Relaxed structures: P63/mmc Mg(0001) on I4/mcm Mo5Ge3(101)

12 cells of Mg(0001) on 2 of Mo5Ge3(101), with [1-210] along [010]; the film is strained by +4.3% and +1.1% in the plane and −1.3% along its normal. The learned potential PET-MAD placed the film on the substrate, for up to three pairs of terminations. DFT then relaxed up to 6 Å on each side of the interface, with the rest of the substrate held and the rest of the film rigid, and the same atoms of each slab alone.

The interface (36 Ge, 60 Mg and 60 Mo atoms), relaxed in r2SCAN+rVV10:
156
Lattice="-6.5489 7.333 0 -8.211 -7.333 0 0 0 38.4" pbc="T T F"
Ge -11.025 -3.456 7.12
Ge -10.194 3.877 7.12
Ge -7.407 -4.438 7.245
Mo -11.67 -0.929 7.239
Mo -4.29 -0.929 7.239
Ge -6.576 2.895 7.245
Mo -14.104 0.315 7.537
Mo -6.724 0.315 7.537
Mo -8.772 -2.182 7.639
Mo -7.941 5.151 7.639
Ge -9.448 0.33 7.683
Ge -2.068 0.33 7.683
Mo -11.652 1.816 7.891
Mo -4.272 1.816 7.891
Mo -6.029 -2.483 8.314
Mo -5.198 4.85 8.314
Mo -9.461 -4.858 8.926
Mo -8.631 2.475 8.926
Ge -12.547 -0.249 9.543
Ge -5.167 -0.249 9.543
Mo -10.427 -1.702 9.561
Mo -3.047 -1.702 9.561
Ge -4.397 -3.927 9.73
Mo -7.761 -0.334 9.662
Mo -0.381 -0.334 9.662
Ge -3.566 3.406 9.73
Mo -6.88 -5.171 9.864
Mo -6.049 2.162 9.864
Ge -8.178 -2.948 10.116
Ge -7.347 4.385 10.116
Mo -10.421 0.855 10.478
Mo -3.041 0.855 10.478
Mo -5.912 -2.262 11.175
Mo -5.081 5.071 11.175
Ge -8.992 -5.812 11.553
Ge -8.161 1.521 11.553
Ge -5.302 -4.735 11.93
Mo -10.261 -3.589 11.87
Mo -8.577 -1.069 11.93
Mo -1.197 -1.069 11.93
Ge -4.471 2.598 11.93
Mo -9.43 3.744 11.87
Mo -13.265 0.316 12.02
Mo -5.885 0.316 12.02
Ge -11.192 -1.191 12.293
Ge -3.812 -1.191 12.293
Mo -7.729 -3.874 12.694
Mo -6.898 3.459 12.694
Mo -10.256 0.994 13.378
Mo -2.876 0.994 13.378
Ge -6.792 -1.689 13.779
Ge -5.961 5.644 13.779
Mo -4.709 -3.192 14.045
Mo -3.881 4.14 14.033
Mo -9.406 -1.808 14.129
Mo -8.58 -6.63 14.222
Ge -6.152 -5.483 14.159
Mo -7.754 0.719 14.2
Ge -5.318 1.856 14.155
Mo -8.58 5.504 14.158
Ge -9.814 -4.394 14.519
Ge -9.005 2.936 14.543
Mo -12.084 -0.635 14.873
Mo -4.698 -0.638 14.868
Mo -7.529 -3.694 15.586
Mo -6.727 3.627 15.603
Ge -9.814 0.033 15.998
Ge -2.435 -0.005 15.997
Mo -3.671 2.245 16.212
Mo -11.098 2.262 16.235
Mo -10.225 -2.542 16.382
Mo -7.519 -1.181 16.402
Ge -13.546 1.046 16.41
Ge -6.176 1.069 16.377
Mo -9.383 4.755 16.466
Mo -6.701 6.13 16.466
Ge -5.416 -2.672 16.637
Ge -4.595 4.652 16.587
Mo -9.348 -5.385 17.038
Mo -8.511 1.993 17.079
Mo -4.561 -0.444 17.732
Mo -11.919 -0.481 17.756
Ge -8.478 -3.206 18.168
Mo -6.389 -4.671 18.346
Mo -5.495 2.655 18.313
Ge -7.691 4.124 18.409
Mo -9.207 -0.75 18.528
Mo -11.108 -3.181 18.608
Mo -1.976 -0.74 18.568
Mo -3.85 -3.198 18.734
Ge -10.582 1.511 18.792
Ge -3.13 1.574 18.84
Ge -7.814 -6.943 18.868
Ge -6.96 0.597 18.878
Mo -6.378 -1.963 18.975
Mo -5.335 5.131 19.028
Mg -11.113 -1.064 20.747
Mg -4.592 -0.156 20.651
Mg -8.81 -3.275 20.84
Mg -6.731 2.743 20.977
Mg -6.555 -5.852 21.074
Mg -1.527 0.889 21.051
Mg -3.863 3.308 21.074
Mg -8.89 5.051 21.061
Mg -7.789 -0.495 21.224
Mg -9.746 2.087 21.209
Mg -5.446 -3.086 21.253
Mg -6.017 5.947 21.507
Mg -10.151 -4.64 23.575
Mg -9.235 -1.628 23.638
Mg -5.966 -1.057 23.643
Mg -2.872 -0.43 23.582
Mg -11.382 0.807 23.557
Mg -5.026 1.949 23.567
Mg -7.041 -4.026 23.665
Mg -12.32 -2.254 23.698
Mg -8.133 1.396 23.666
Mg -10.373 3.857 23.727
Mg -7.245 4.417 23.711
Mg -7.997 -6.994 23.756
Mg -8.741 -3.439 26.215
Mg -5.597 -2.828 26.215
Mg -10.924 -0.994 26.215
Mg -7.78 -0.383 26.215
Mg -4.635 0.228 26.215
Mg -1.491 0.839 26.215
Mg -13.107 1.45 26.215
Mg -9.963 2.061 26.215
Mg -6.818 2.672 26.215
Mg -3.674 3.283 26.215
Mg -9.001 5.116 26.215
Mg -5.857 5.728 26.215
Mg -10.128 -4.685 28.796
Mg -6.984 -4.074 28.796
Mg -12.311 -2.24 28.796
Mg -9.167 -1.629 28.796
Mg -6.023 -1.018 28.796
Mg -2.879 -0.407 28.796
Mg -14.494 0.204 28.796
Mg -11.35 0.815 28.796
Mg -8.206 1.426 28.796
Mg -5.062 2.037 28.796
Mg -10.389 3.87 28.796
Mg -7.245 4.482 28.796
Mg -8.74 -3.44 31.379
Mg -5.595 -2.829 31.379
Mg -10.923 -0.996 31.379
Mg -7.778 -0.385 31.379
Mg -4.634 0.226 31.379
Mg -1.49 0.838 31.379
Mg -13.106 1.449 31.379
Mg -9.961 2.06 31.379
Mg -6.817 2.671 31.379
Mg -3.673 3.282 31.379
Mg -9 5.115 31.379
Mg -5.856 5.726 31.379

The slab of I4/mcm Mo5Ge3(101) alone (36 Ge and 60 Mo atoms), relaxed in r2SCAN+rVV10:
96
Lattice="-6.5489 7.333 0 -8.211 -7.333 0 0 0 25.6" pbc="T T F"
Ge -11.025 -3.456 6.88
Ge -10.194 3.877 6.88
Ge -7.407 -4.438 7.005
Mo -11.67 -0.929 6.999
Mo -4.29 -0.929 6.999
Ge -6.576 2.895 7.005
Mo -14.104 0.315 7.297
Mo -6.724 0.315 7.297
Mo -8.772 -2.182 7.399
Ge -9.448 0.33 7.442
Ge -2.068 0.33 7.442
Mo -7.941 5.151 7.399
Mo -11.652 1.816 7.651
Mo -4.272 1.816 7.651
Mo -6.029 -2.483 8.074
Mo -5.198 4.85 8.074
Mo -9.461 -4.858 8.685
Mo -8.631 2.475 8.685
Mo -10.427 -1.702 9.321
Mo -3.047 -1.702 9.321
Ge -12.547 -0.249 9.303
Ge -5.167 -0.249 9.303
Mo -7.761 -0.334 9.422
Mo -0.381 -0.334 9.422
Ge -4.397 -3.927 9.49
Ge -3.566 3.406 9.49
Mo -6.88 -5.171 9.624
Mo -6.049 2.162 9.624
Ge -8.178 -2.948 9.876
Ge -7.347 4.385 9.876
Mo -10.421 0.855 10.238
Mo -3.041 0.855 10.238
Mo -5.912 -2.262 10.935
Mo -5.081 5.071 10.935
Ge -8.992 -5.812 11.313
Ge -8.161 1.521 11.313
Mo -10.261 -3.589 11.63
Mo -9.43 3.744 11.63
Ge -5.302 -4.735 11.69
Mo -8.577 -1.069 11.69
Mo -1.197 -1.069 11.69
Ge -4.471 2.598 11.69
Mo -13.265 0.316 11.78
Mo -5.885 0.316 11.78
Ge -11.192 -1.191 12.053
Ge -3.812 -1.191 12.053
Mo -7.729 -3.874 12.454
Mo -6.898 3.459 12.454
Mo -10.256 0.994 13.138
Mo -2.876 0.994 13.138
Ge -6.792 -1.689 13.539
Ge -5.961 5.644 13.539
Mo -4.709 -3.189 13.78
Mo -3.878 4.144 13.78
Ge -6.16 -5.473 13.914
Mo -9.404 -1.819 13.907
Ge -5.329 1.86 13.914
Mo -8.573 5.514 13.907
Mo -8.601 -6.619 13.974
Mo -7.77 0.714 13.974
Ge -9.835 -4.391 14.294
Ge -9.004 2.942 14.294
Mo -12.081 -0.623 14.644
Mo -4.702 -0.623 14.644
Mo -7.571 -3.705 15.351
Mo -6.74 3.628 15.351
Ge -9.808 0.029 15.72
Ge -2.428 0.029 15.72
Mo -11.099 2.237 15.991
Mo -3.719 2.237 15.991
Ge -13.596 1.036 16.125
Ge -6.216 1.036 16.125
Mo -10.19 -2.584 16.217
Mo -9.359 4.749 16.217
Ge -5.407 -2.671 16.314
Mo -7.543 -1.222 16.291
Ge -4.576 4.662 16.314
Mo -6.712 6.112 16.291
Mo -9.342 -5.347 16.873
Mo -8.511 1.986 16.874
Mo -11.932 -0.419 17.536
Mo -4.552 -0.419 17.536
Mo -6.325 -4.713 17.955
Mo -5.494 2.619 17.954
Mo -9.318 -0.771 18.179
Mo -1.938 -0.771 18.179
Ge -8.506 -3.254 18.268
Ge -7.675 4.079 18.268
Mo -11.256 -3.186 18.381
Mo -3.875 -3.186 18.38
Ge -10.546 1.558 18.64
Ge -3.166 1.558 18.64
Ge -7.802 -6.849 18.657
Mo -6.205 -2.039 18.663
Ge -6.971 0.484 18.657
Mo -5.374 5.294 18.663

The strained slab of P63/mmc Mg(0001) alone (60 Mg atoms), relaxed in r2SCAN+rVV10:
60
Lattice="-6.5489 7.333 0 -8.211 -7.333 0 0 0 24" pbc="T T F"
Mg -8.737 -3.469 6.849
Mg -3.669 3.253 6.849
Mg -5.592 -2.857 6.851
Mg -10.917 -1.024 6.854
Mg -7.775 -0.411 6.852
Mg -4.631 0.197 6.851
Mg -1.488 0.811 6.85
Mg -13.102 1.421 6.852
Mg -9.957 2.032 6.852
Mg -6.813 2.645 6.853
Mg -8.996 5.088 6.854
Mg -5.85 5.699 6.852
Mg -10.137 -4.72 9.43
Mg -6.996 -4.11 9.429
Mg -12.32 -2.278 9.43
Mg -9.174 -1.67 9.428
Mg -6.031 -1.056 9.429
Mg -2.886 -0.443 9.43
Mg -14.504 0.167 9.428
Mg -11.36 0.779 9.429
Mg -8.213 1.388 9.43
Mg -5.069 1.999 9.428
Mg -10.399 3.833 9.43
Mg -7.252 4.443 9.429
Mg -8.729 -3.464 11.987
Mg -5.585 -2.853 11.987
Mg -10.912 -1.02 11.987
Mg -7.768 -0.409 11.987
Mg -4.623 0.202 11.987
Mg -1.479 0.813 11.987
Mg -13.095 1.425 11.987
Mg -9.951 2.036 11.987
Mg -6.806 2.647 11.987
Mg -3.662 3.258 11.987
Mg -8.989 5.091 11.987
Mg -5.845 5.702 11.987
Mg -10.116 -4.71 14.568
Mg -6.972 -4.099 14.568
Mg -12.299 -2.266 14.568
Mg -9.155 -1.655 14.568
Mg -6.011 -1.044 14.568
Mg -2.867 -0.432 14.568
Mg -14.482 0.179 14.568
Mg -11.338 0.79 14.568
Mg -8.194 1.401 14.568
Mg -5.05 2.012 14.568
Mg -10.377 3.845 14.568
Mg -7.233 4.456 14.568
Mg -8.728 -3.465 17.151
Mg -5.583 -2.854 17.151
Mg -10.911 -1.021 17.151
Mg -7.766 -0.41 17.151
Mg -4.622 0.201 17.151
Mg -1.478 0.812 17.151
Mg -13.094 1.423 17.151
Mg -9.949 2.034 17.151
Mg -6.805 2.646 17.151
Mg -3.661 3.256 17.151
Mg -8.988 5.09 17.151
Mg -5.844 5.701 17.151

The interface (36 Ge, 60 Mg and 60 Mo atoms), relaxed in r2SCAN+rVV10:
156
Lattice="-6.5489 7.333 0 -8.211 -7.333 0 0 0 38.4" pbc="T T F"
Mo -9.595 -4.926 6.989
Mo -8.764 2.407 6.989
Ge -11.465 -3.3 7.098
Ge -4.085 -3.3 7.098
Ge -7.196 -4.327 7.414
Ge -6.365 3.006 7.414
Mo -11.728 -0.851 7.542
Mo -4.348 -0.851 7.542
Mo -14.14 0.501 7.917
Mo -6.76 0.501 7.917
Mo -8.915 -2.373 7.979
Mo -8.084 4.96 7.979
Ge -9.437 0.17 8.079
Ge -2.057 0.17 8.079
Mo -11.57 1.785 8.197
Mo -4.19 1.785 8.197
Mo -6.076 -2.404 8.685
Mo -5.245 4.929 8.685
Mo -9.449 -4.885 9.388
Mo -8.618 2.448 9.388
Ge -12.517 -0.245 9.898
Ge -5.137 -0.245 9.898
Ge -4.434 -3.92 10.04
Mo -10.427 -1.749 9.975
Mo -3.047 -1.749 9.975
Ge -3.603 3.413 10.04
Mo -7.737 -0.316 10.054
Mo -0.357 -0.316 10.054
Mo -6.873 -5.181 10.235
Mo -6.042 2.152 10.235
Ge -8.148 -2.933 10.476
Ge -7.317 4.401 10.476
Mo -10.414 0.868 10.855
Mo -3.034 0.868 10.855
Mo -5.907 -2.256 11.568
Mo -5.076 5.077 11.568
Ge -8.993 -5.832 11.979
Ge -8.162 1.501 11.979
Mo -10.256 -3.588 12.218
Mo -9.425 3.745 12.218
Ge -5.302 -4.735 12.308
Mo -8.577 -1.069 12.308
Mo -1.197 -1.069 12.308
Ge -4.471 2.598 12.308
Mo -13.265 0.316 12.397
Mo -5.885 0.316 12.397
Ge -11.192 -1.191 12.671
Ge -3.812 -1.191 12.671
Mo -7.729 -3.874 13.071
Mo -6.898 3.459 13.071
Mo -10.256 0.994 13.756
Mo -2.876 0.994 13.756
Ge -6.787 -1.683 14.148
Ge -5.959 5.652 14.151
Ge -6.139 -5.471 14.525
Mo -4.707 -3.183 14.472
Mo -9.402 -1.81 14.509
Mo -2.027 -1.811 14.511
Ge -5.311 1.867 14.529
Mo -3.879 4.155 14.478
Mo -8.575 -6.616 14.585
Mo -7.742 0.717 14.578
Ge -9.8 -4.39 14.873
Ge -8.969 2.942 14.886
Mo -12.087 -0.636 15.275
Mo -4.713 -0.635 15.273
Mo -7.515 -3.655 15.973
Mo -6.7 3.686 15.977
Ge -2.446 0.029 16.341
Ge -9.813 0.02 16.361
Mo -11.043 2.27 16.575
Mo -3.692 2.267 16.597
Ge -7.028 -6.234 16.737
Ge -6.17 1.075 16.743
Mo -10.229 -2.579 16.763
Mo -7.526 -1.161 16.795
Mo -9.417 4.762 16.77
Mo -6.69 6.194 16.799
Ge -5.459 -2.65 17.205
Ge -4.646 4.655 17.19
Mo -9.367 -5.321 17.382
Mo -8.5 1.985 17.392
Mo -11.958 -0.398 18.054
Mo -4.524 -0.403 18.126
Ge -8.316 -3.256 18.618
Ge -7.594 4.162 18.588
Mo -6.224 -4.817 18.669
Mo -5.53 2.526 18.708
Mo -1.981 -0.72 18.843
Mo -9.349 -0.891 18.885
Mo -11.071 -3.168 18.976
Mo -10.244 3.958 18.958
Ge -7.845 -6.846 19.209
Ge -7.006 0.309 19.154
Ge -10.399 1.409 19.179
Ge -3.119 1.6 19.21
Mg -5.599 5.316 19.888
Mg -6.135 -2.27 20.249
Mg -11.36 -0.794 21.02
Mg -7.438 2.763 20.98
Mg -5.041 0.485 21.076
Mg -9.301 -3.044 21.251
Mg -2.845 -1.942 21.275
Mg -1.61 0.832 21.329
Mg -7.064 -5.285 21.377
Mg -4.093 3.279 21.366
Mg -8.394 -0.132 21.478
Mg -10.746 2.725 21.474
Mg -13.302 -0.153 23.599
Mg -4.816 -1.422 23.655
Mg -6.027 4.168 23.659
Mg -8.931 -5 23.799
Mg -11.094 -2.539 23.794
Mg -7.878 -2.02 23.775
Mg -10.197 0.525 23.788
Mg -6.903 1.115 23.767
Mg -3.779 1.581 23.804
Mg -9.064 3.499 23.816
Mg -1.625 -0.794 23.876
Mg -5.763 -4.396 23.953
Mg -7.143 -5.672 26.35
Mg -9.326 -3.228 26.35
Mg -6.181 -2.617 26.35
Mg -3.037 -2.006 26.35
Mg -11.509 -0.783 26.35
Mg -8.364 -0.172 26.35
Mg -5.22 0.439 26.35
Mg -2.076 1.05 26.35
Mg -10.547 2.272 26.35
Mg -7.403 2.883 26.35
Mg -4.259 3.494 26.35
Mg -6.442 5.939 26.35
Mg -8.893 -5.045 28.931
Mg -5.748 -4.434 28.931
Mg -11.076 -2.6 28.931
Mg -7.931 -1.989 28.931
Mg -4.787 -1.378 28.931
Mg -1.643 -0.767 28.931
Mg -13.259 -0.156 28.931
Mg -10.114 0.455 28.931
Mg -6.97 1.066 28.931
Mg -3.826 1.677 28.931
Mg -9.153 3.51 28.931
Mg -6.009 4.122 28.931
Mg -7.141 -5.673 31.515
Mg -9.324 -3.229 31.515
Mg -6.18 -2.618 31.515
Mg -3.036 -2.007 31.515
Mg -11.507 -0.785 31.515
Mg -8.363 -0.174 31.515
Mg -5.219 0.437 31.515
Mg -2.075 1.048 31.515
Mg -10.546 2.271 31.515
Mg -7.402 2.882 31.515
Mg -4.258 3.493 31.515
Mg -6.441 5.937 31.515

The slab of I4/mcm Mo5Ge3(101) alone (36 Ge and 60 Mo atoms), relaxed in r2SCAN+rVV10:
96
Lattice="-6.5489 7.333 0 -8.211 -7.333 0 0 0 25.6" pbc="T T F"
Mo -9.595 -4.926 6.699
Mo -8.764 2.407 6.699
Ge -11.465 -3.3 6.809
Ge -4.085 -3.3 6.809
Ge -7.196 -4.327 7.125
Ge -6.365 3.006 7.125
Mo -11.728 -0.851 7.252
Mo -4.348 -0.851 7.252
Mo -14.14 0.501 7.628
Mo -6.76 0.501 7.628
Mo -8.915 -2.373 7.69
Mo -8.084 4.96 7.69
Ge -9.437 0.17 7.789
Ge -2.057 0.17 7.789
Mo -11.57 1.785 7.908
Mo -4.19 1.785 7.908
Mo -6.076 -2.404 8.395
Mo -5.245 4.929 8.395
Mo -9.449 -4.885 9.098
Mo -8.618 2.448 9.098
Ge -12.517 -0.245 9.609
Ge -5.137 -0.245 9.609
Mo -10.427 -1.749 9.685
Mo -3.047 -1.749 9.685
Ge -4.434 -3.92 9.751
Mo -7.737 -0.316 9.765
Mo -0.357 -0.316 9.765
Ge -3.603 3.413 9.751
Mo -6.873 -5.181 9.946
Mo -6.042 2.152 9.946
Ge -8.148 -2.933 10.187
Ge -7.317 4.401 10.187
Mo -10.414 0.868 10.565
Mo -3.034 0.868 10.565
Mo -5.907 -2.256 11.278
Mo -5.076 5.077 11.278
Ge -8.993 -5.832 11.69
Ge -8.162 1.501 11.69
Mo -10.256 -3.588 11.928
Mo -9.425 3.745 11.928
Ge -5.302 -4.735 12.018
Mo -8.577 -1.069 12.018
Mo -1.197 -1.069 12.018
Ge -4.471 2.598 12.018
Mo -13.265 0.316 12.108
Mo -5.885 0.316 12.108
Ge -11.192 -1.191 12.381
Ge -3.812 -1.191 12.381
Mo -7.729 -3.874 12.782
Mo -6.898 3.459 12.782
Mo -10.256 0.994 13.466
Mo -2.876 0.994 13.466
Ge -6.783 -1.688 13.864
Ge -5.952 5.644 13.864
Ge -6.138 -5.471 14.244
Mo -4.698 -3.175 14.181
Mo -9.398 -1.804 14.214
Ge -5.307 1.862 14.244
Mo -3.867 4.158 14.18
Mo -8.566 5.53 14.215
Mo -8.582 -6.6 14.283
Mo -7.751 0.733 14.283
Ge -9.802 -4.383 14.607
Ge -8.97 2.95 14.607
Mo -12.073 -0.653 14.991
Mo -4.693 -0.653 14.991
Mo -7.514 -3.669 15.709
Mo -6.683 3.664 15.71
Ge -9.797 0.097 16.028
Ge -2.416 0.098 16.028
Mo -11.132 2.291 16.335
Mo -3.753 2.292 16.336
Ge -7.084 -6.298 16.438
Ge -6.253 1.035 16.438
Mo -10.226 -2.589 16.494
Mo -7.554 -1.197 16.482
Mo -9.394 4.744 16.494
Mo -6.722 6.137 16.482
Ge -5.521 -2.648 17.112
Ge -4.691 4.685 17.116
Mo -9.341 -5.272 17.25
Mo -8.509 2.06 17.249
Mo -11.871 -0.368 17.709
Mo -4.49 -0.368 17.709
Mo -6.253 -4.899 18.3
Mo -5.423 2.433 18.3
Mo -9.37 -0.837 18.444
Mo -1.99 -0.837 18.444
Ge -8.229 -3.204 18.499
Ge -7.399 4.129 18.499
Mo -10.945 -3.343 18.583
Mo -10.115 3.989 18.582
Ge -14.383 0.265 18.836
Ge -7.004 0.264 18.836
Ge -10.501 1.45 19.019
Ge -3.121 1.451 19.019

The interface (36 Ge, 60 Mg and 60 Mo atoms), relaxed in r2SCAN+rVV10:
156
Lattice="-6.5489 7.333 0 -8.211 -7.333 0 0 0 38.4" pbc="T T F"
Ge -7.473 -4.414 7.058
Ge -6.642 2.919 7.058
Ge -11.034 -3.232 7.157
Ge -3.654 -3.232 7.157
Mo -7.826 -6.925 7.414
Mo -6.995 0.408 7.414
Mo -8.66 -2.133 7.516
Mo -7.829 5.2 7.516
Ge -9.672 0.29 7.605
Ge -2.292 0.29 7.605
Mo -11.731 1.954 7.716
Mo -4.351 1.954 7.716
Mo -6.082 -2.533 8.265
Mo -5.251 4.8 8.265
Mo -9.487 -4.924 8.739
Mo -8.656 2.409 8.739
Ge -12.469 -0.27 8.992
Ge -5.089 -0.27 8.992
Mo -10.408 -1.761 9.46
Mo -3.028 -1.761 9.46
Mo -7.766 -0.311 9.532
Mo -0.386 -0.311 9.532
Ge -10.936 3.374 9.585
Ge -3.557 3.374 9.585
Mo -6.88 -5.199 9.68
Mo -6.049 2.134 9.68
Ge -8.182 -2.991 9.952
Ge -7.351 4.342 9.952
Mo -10.465 0.819 10.284
Mo -3.085 0.819 10.284
Mo -5.907 -2.245 10.966
Mo -5.076 5.088 10.966
Ge -9.024 -5.817 11.389
Ge -8.193 1.516 11.389
Mo -10.269 -3.592 11.691
Mo -9.438 3.741 11.691
Mo -8.584 -1.083 11.767
Mo -13.279 0.311 11.804
Mo -5.899 0.311 11.804
Ge -11.85 2.588 11.759
Ge -4.47 2.588 11.759
Mo -7.753 6.25 11.767
Ge -11.192 -1.191 12.103
Ge -3.812 -1.191 12.103
Mo -7.729 -3.874 12.504
Mo -6.898 3.459 12.504
Mo -10.256 0.994 13.188
Mo -2.876 0.994 13.188
Ge -6.792 -1.689 13.589
Ge -5.961 5.644 13.589
Mo -4.72 -3.196 13.862
Mo -3.889 4.137 13.862
Mo -8.56 -6.625 14.042
Ge -6.133 -5.478 13.952
Mo -9.408 -1.811 13.952
Mo -2.028 -1.811 13.952
Mo -7.729 0.708 14.042
Ge -5.302 1.855 13.952
Ge -9.83 -4.383 14.322
Ge -8.986 2.949 14.307
Mo -12.075 -0.651 14.69
Mo -4.7 -0.629 14.702
Mo -7.548 -3.708 15.401
Mo -6.727 3.611 15.427
Ge -9.812 0.019 15.797
Ge -2.444 0.033 15.808
Mo -11.073 2.273 16.009
Mo -3.722 2.271 16.052
Mo -10.262 -2.573 16.237
Mo -2.868 -2.558 16.198
Ge -13.539 1.067 16.191
Mo -6.703 6.185 16.235
Mo -7.534 -1.163 16.263
Ge -6.131 1.071 16.27
Ge -5.446 -2.66 16.437
Ge -4.635 4.642 16.478
Mo -9.36 -5.322 16.845
Mo -8.516 1.972 16.846
Mo -11.878 -0.48 17.521
Mo -4.478 -0.512 17.596
Mo -6.399 -4.657 18.115
Ge -8.488 -3.08 18.112
Ge -7.699 4.325 18.055
Mo -5.743 2.68 18.344
Mo -3.72 -3.311 18.431
Mo -9.326 -0.667 18.407
Mo -1.817 -0.524 18.385
Mo -11.157 -3.3 18.497
Ge -10.735 1.499 18.71
Ge -6.839 0.15 18.77
Ge -14.041 0.4 18.768
Ge -3.502 1.519 18.807
Mo -5.481 5.265 18.865
Mo -6.12 -2.292 18.962
Mo -9.286 -5.292 19.3
Mo -8.359 2.094 19.304
Mg -11.723 -0.64 20.51
Mg -3.698 -1.163 20.578
Mg -9.475 -2.705 20.869
Mg -7.662 4.209 20.915
Mg -7.174 -4.745 21.083
Mg -5.95 1.345 21.142
Mg -10.785 3.138 21.062
Mg -4.535 3.978 21.121
Mg -6.874 6.96 21.121
Mg -8.875 0.245 21.283
Mg -2.596 1.692 21.515
Mg -6.531 -1.709 21.601
Mg -13.337 -1.303 23.59
Mg -12.218 1.676 23.572
Mg -9.113 2.412 23.56
Mg -8.319 5.561 23.605
Mg -8.855 -6.133 23.749
Mg -8.008 -3.145 23.75
Mg -10.23 -0.797 23.673
Mg -4.085 0.458 23.663
Mg -6.074 3.058 23.729
Mg -11.167 -3.716 23.767
Mg -4.788 -2.621 23.776
Mg -7.121 0.008 23.842
Mg -7.566 -4.924 26.263
Mg -9.749 -2.48 26.263
Mg -6.604 -1.869 26.263
Mg -3.46 -1.258 26.263
Mg -11.932 -0.036 26.263
Mg -8.787 0.575 26.263
Mg -5.643 1.187 26.263
Mg -2.499 1.798 26.263
Mg -10.97 3.02 26.263
Mg -7.826 3.631 26.263
Mg -4.682 4.242 26.263
Mg -6.865 6.686 26.263
Mg -8.953 -6.17 28.844
Mg -11.136 -3.726 28.844
Mg -7.992 -3.115 28.844
Mg -4.848 -2.504 28.844
Mg -13.319 -1.282 28.844
Mg -10.175 -0.67 28.844
Mg -7.031 -0.059 28.844
Mg -3.886 0.552 28.844
Mg -12.358 1.774 28.844
Mg -9.214 2.385 28.844
Mg -6.07 2.996 28.844
Mg -8.252 5.44 28.844
Mg -7.564 -4.926 31.427
Mg -9.747 -2.481 31.427
Mg -6.603 -1.87 31.427
Mg -3.459 -1.259 31.427
Mg -11.93 -0.037 31.427
Mg -8.786 0.574 31.427
Mg -5.642 1.185 31.427
Mg -2.498 1.796 31.427
Mg -10.969 3.018 31.427
Mg -7.825 3.63 31.427
Mg -4.681 4.241 31.427
Mg -6.864 6.685 31.427

The slab of I4/mcm Mo5Ge3(101) alone (36 Ge and 60 Mo atoms), relaxed in r2SCAN+rVV10:
96
Lattice="-6.5489 7.333 0 -8.211 -7.333 0 0 0 25.6" pbc="T T F"
Ge -7.473 -4.414 6.661
Ge -6.642 2.919 6.661
Ge -11.034 -3.232 6.76
Ge -3.654 -3.232 6.76
Mo -7.826 -6.925 7.018
Mo -6.995 0.408 7.018
Mo -8.66 -2.133 7.119
Mo -7.829 5.2 7.119
Ge -9.672 0.29 7.209
Ge -2.292 0.29 7.209
Mo -11.731 1.954 7.32
Mo -4.351 1.954 7.32
Mo -6.082 -2.533 7.869
Mo -5.251 4.8 7.869
Mo -9.487 -4.924 8.343
Mo -8.656 2.409 8.343
Ge -12.469 -0.27 8.595
Ge -5.089 -0.27 8.595
Mo -10.408 -1.761 9.063
Mo -3.028 -1.761 9.063
Mo -7.766 -0.311 9.136
Mo -0.386 -0.311 9.136
Ge -10.936 3.374 9.189
Ge -3.557 3.374 9.189
Mo -6.88 -5.199 9.284
Mo -6.049 2.134 9.284
Ge -8.182 -2.991 9.556
Ge -7.351 4.342 9.556
Mo -10.465 0.819 9.888
Mo -3.085 0.819 9.888
Mo -5.907 -2.245 10.57
Mo -5.076 5.088 10.57
Ge -9.024 -5.817 10.992
Ge -8.193 1.516 10.992
Mo -10.269 -3.592 11.294
Mo -9.438 3.741 11.294
Mo -8.584 -1.083 11.37
Mo -13.279 0.311 11.408
Mo -5.899 0.311 11.408
Ge -11.85 2.588 11.363
Ge -4.47 2.588 11.363
Mo -7.753 6.25 11.37
Ge -11.192 -1.191 11.707
Ge -3.812 -1.191 11.707
Mo -7.729 -3.874 12.108
Mo -6.898 3.459 12.108
Mo -10.256 0.994 12.792
Mo -2.876 0.994 12.792
Ge -6.792 -1.689 13.193
Ge -5.961 5.644 13.193
Mo -4.72 -3.196 13.466
Mo -3.889 4.137 13.466
Mo -8.56 -6.625 13.645
Ge -6.133 -5.478 13.556
Mo -9.408 -1.811 13.556
Mo -2.028 -1.811 13.556
Mo -7.729 0.708 13.645
Ge -5.302 1.855 13.556
Ge -9.831 -4.381 13.913
Ge -9.001 2.952 13.913
Mo -12.076 -0.643 14.287
Mo -4.697 -0.641 14.287
Mo -7.578 -3.707 15.009
Mo -6.748 3.626 15.009
Ge -9.813 0.011 15.424
Ge -2.433 0.011 15.423
Mo -11.105 2.239 15.637
Mo -3.723 2.24 15.634
Mo -10.202 -2.582 15.879
Mo -7.509 -1.163 15.893
Ge -13.543 1.037 15.853
Ge -6.163 1.04 15.854
Mo -9.369 4.752 15.88
Mo -6.679 6.169 15.893
Ge -5.431 -2.694 15.983
Ge -4.603 4.639 15.985
Mo -9.36 -5.3 16.47
Mo -8.53 2.033 16.472
Mo -11.905 -0.519 17.174
Mo -4.528 -0.517 17.174
Mo -6.522 -4.688 17.721
Mo -5.688 2.647 17.724
Mo -9.003 -0.504 17.928
Mo -1.624 -0.507 17.927
Mo -11.228 -3.331 18.009
Mo -3.851 -3.33 18.011
Ge -8.601 -3.075 18.02
Ge -7.771 4.255 18.026
Mo -6.243 -2.099 18.334
Mo -5.412 5.229 18.337
Ge -10.814 1.49 18.39
Ge -3.43 1.488 18.389
Mo -9.168 -5.427 18.863
Ge -13.784 0.344 18.858
Ge -6.402 0.347 18.864
Mo -8.34 1.902 18.866
